Relaxed structures: Sr0.5Pb0.5Sn0.75Ti0.25O3/PbZr0.25Ti0.75O3 on KNbO3(001)

Each layer is strained to the substrate's lattice, and an alloy is one ordered cell. In a superlattice, the layers' middles were held while the interfaces relaxed.

Bulk Sr0.5Pb0.5Sn0.75Ti0.25O3, strained in its (001) plane, started from a⁻a⁻c⁻ tilts (Sr0.5Pb0.5Sn0.75Ti0.25O3), relaxed in r2SCAN:
{"group": "P-1", "cell": {"a": 5.652, "b": 5.652, "c": 8.108, "alpha": 90.07, "beta": 90.23, "gamma": 90.0}, "sites": [["O", "2i", 0.0158, 0.9488, 0.2506], ["O", "2i", 0.201, 0.2995, 0.0189], ["O", "2i", 0.2436, 0.2682, 0.4811], ["O", "2i", 0.2607, 0.7489, 0.5279], ["O", "2i", 0.2935, 0.7936, 0.9683], ["O", "2i", 0.4959, 0.5466, 0.2562], ["Pb", "2i", 0.4889, 0.9974, 0.2571], ["Sn", "1a", 0, 0, 0], ["Sn", "1b", 0, 0, 0.5], ["Sn", "1e", 0.5, 0.5, 0], ["Sr", "2i", 0.013, 0.5029, 0.7433], ["Ti", "1h", 0.5, 0.5, 0.5]]}

A superlattice of the two layers (72 O, 17 Pb, 10 Sn, 7 Sr, 11 Ti and 3 Zr atoms), relaxed in r2SCAN:
120
Lattice="5.652 0 0 0 5.652 0 0.0236 -0.1854 48.2847" pbc="T T T"
O 3.927 1.124 0.068
O 4.531 3.915 0.103
Pb 2.833 0.195 2.078
O 2.657 2.674 2.056
Pb 5.639 3.007 2.108
O 0.141 5.51 2.073
O 4.231 1.3 3.9
O 4.235 4.113 3.905
Ti 0.007 0.121 3.992
Ti 2.809 2.94 4.013
O 1.415 1.304 4.111
O 1.405 4.126 4.116
Pb 2.848 0.172 5.946
O 5.471 5.518 5.909
O 2.987 2.68 5.977
Pb 5.611 2.973 5.952
O 1.661 4.364 7.829
O 1.253 1.638 7.895
Zr 5.65 -0.029 7.976
Ti 2.824 2.797 7.976
O 3.987 1.23 8.122
O 4.395 3.957 8.056
Pb 0.015 2.796 10.028
O 2.661 2.854 9.992
O 0.165 5.552 10.045
Pb 2.82 5.592 10.041
O 4.264 1.402 11.816
O 4.202 4.227 11.891
Ti 5.649 -0.043 11.963
O 1.443 1.339 12.036
Ti 2.823 2.783 11.963
O 1.381 4.164 12.11
Pb 2.825 -0.027 13.885
O 5.48 0.014 13.881
O 2.984 2.711 13.935
Pb 5.631 2.769 13.898
O 1.616 4.261 15.799
O 1.317 1.526 15.852
Ti 2.807 2.808 15.925
Zr 5.64 -0.023 15.961
O 4.394 3.908 16.02
O 4.005 1.186 16.056
Pb 2.804 0.206 18.003
O 2.718 2.672 17.972
Pb 5.556 2.965 18.02
O 0.121 5.439 18.04
O 4.22 1.242 19.854
Ti 2.789 2.899 19.938
O 4.237 4.081 19.858
Ti 5.641 0.071 19.971
O 1.41 1.265 20.051
O 1.44 4.123 20.081
Sr 2.815 0.025 21.863
O 3.026 2.703 21.894
Pb 5.567 2.903 21.881
O 5.457 5.454 21.896
O 1.123 1.607 23.793
O 1.709 4.453 23.824
Sn 5.649 -0.079 23.951
Sn 2.815 2.739 23.966
O 3.931 1.023 24.077
O 4.51 3.878 24.126
O 0.244 -0.003 25.991
Pb 0.071 2.651 26.021
O 2.567 2.719 26.032
Sr 2.825 5.508 26.048
O 4.177 4.118 27.816
O 4.144 1.301 27.873
Sn 5.641 -0.105 28.017
Ti 2.845 2.733 28.03
O 1.425 1.351 28.219
O 1.472 4.145 28.165
Sr 2.811 -0.047 29.981
O 3.067 2.737 29.99
Pb 0.016 2.758 29.977
O 5.367 5.47 30.039
O 1.172 1.539 31.811
O 1.698 4.396 31.915
Sn 5.657 -0.12 32.068
Sn 2.831 2.706 32.068
O 3.965 1.016 32.221
O 4.491 3.873 32.325
O 0.296 -0.039 34.1
O 2.569 2.675 34.145
Sr 2.849 5.451 34.15
Pb 0.022 2.635 34.152
O 4.242 4.043 35.895
O 4.145 1.241 35.969
Sn 5.662 -0.136 36.122
Ti 2.836 2.69 36.122
O 1.429 1.337 36.349
O 1.526 4.138 36.276
Sr 2.822 -0.072 38.095
O 3.102 2.704 38.099
Pb 5.65 2.744 38.092
O 5.375 5.418 38.145
O 1.194 1.494 39.892
O 1.702 4.357 39.998
Sn 5.67 -0.152 40.162
Sn 2.836 2.673 40.161
O 3.986 0.993 40.327
O 4.492 3.847 40.419
O 0.324 -0.104 42.177
Pb 5.643 2.623 42.24
O 2.589 2.652 42.226
Sr 2.861 5.415 42.232
O 4.175 1.213 44.02
O 4.267 4.004 43.971
Sn 0.027 -0.167 44.183
Ti 2.826 2.646 44.183
O 1.47 1.282 44.401
O 1.544 4.099 44.353
Sr 2.841 -0.107 46.141
O 3.128 2.652 46.153
Pb 5.611 2.742 46.166
O 5.413 5.393 46.195
O 1.217 1.473 48.051
O 1.72 4.308 48.085
Sn 2.852 2.658 48.234
Zr 0.03 -0.164 48.254
